Relaxed surfaces of GeSn3Se4 (Pm)

Miller indices refer to the conventional cell with roughly a = 11.3 Å, b = 4.1 Å, c = 4.4 Å, beta = 90.2°. A slab's termination, or an adsorbate's site, needn't be the most stable one. Unless it was free, the lattice is the bulk crystal's, which may come from another functional.

A (100) slab (1 Ge, 4 Se and 3 Sn atoms), relaxed in r2SCAN+rVV10 with the first 4 atoms held:
8
Lattice="4.0444 0 0 0 4.5806 0 0 0 22.9319" pbc="T T F"
Se 0 2.243 9.837
Sn 2.022 4.091 10.213
Ge 0 0.63 12.885
Se 2.022 2.273 13.086
Sn 0 1.809 7.158
Se 2.022 4.534 7.503
Se 0 0.101 15.378
Sn 2.022 2.83 15.732

A (100) slab (1 Ge, 4 Se and 3 Sn atoms), relaxed in r2SCAN+rVV10 with the first 4 atoms held:
8
Lattice="4.0444 0 0 0 4.5806 0 0 0 22.9889" pbc="T T F"
Se 0 0.088 9.638
Sn 2.022 2.828 10.047
Sn 0 1.81 12.776
Se 2.022 4.542 13.088
Ge 0 0.598 7.17
Se 2.022 2.256 7.366
Se 0 2.256 15.48
Sn 2.022 4.12 15.777

A (100) slab (2 Ge, 8 Se and 6 Sn atoms), relaxed in r2SCAN+rVV10 with the first 8 atoms held:
16
Lattice="4.0444 0 0 0 4.5806 0 0 0 34.3695" pbc="T T F"
Sn 0 1.81 12.776
Se 2.022 4.542 13.088
Se 0 2.243 15.473
Sn 2.022 4.091 15.849
Ge 0 0.63 18.521
Se 2.022 2.273 18.721
Se 0 0.121 21.018
Sn 2.022 2.861 21.428
Ge 0 0.546 7.212
Se 2.022 2.217 7.324
Se 0 0.062 9.691
Sn 2.022 2.78 9.994
Sn 0 1.886 24.149
Se 2.022 0.023 24.459
Se 0 2.32 26.854
Sn 2.022 4.187 27.149

A (100) slab (2 Ge, 8 Se and 6 Sn atoms), relaxed in r2SCAN+rVV10 with the first 8 atoms held:
16
Lattice="4.0444 0 0 0 4.5806 0 0 0 34.3125" pbc="T T F"
Ge 0 0.63 12.885
Se 2.022 2.273 13.086
Se 0 0.121 15.383
Sn 2.022 2.861 15.792
Sn 0 1.843 18.521
Se 2.022 4.575 18.832
Se 0 2.276 21.218
Sn 2.022 4.124 21.594
Sn 0 1.847 7.169
Se 2.022 4.563 7.48
Se 0 2.278 9.852
Sn 2.022 4.137 10.188
Ge 0 0.622 24.245
Se 2.022 2.269 24.474
Se 0 0.088 26.741
Sn 2.022 2.82 27.12
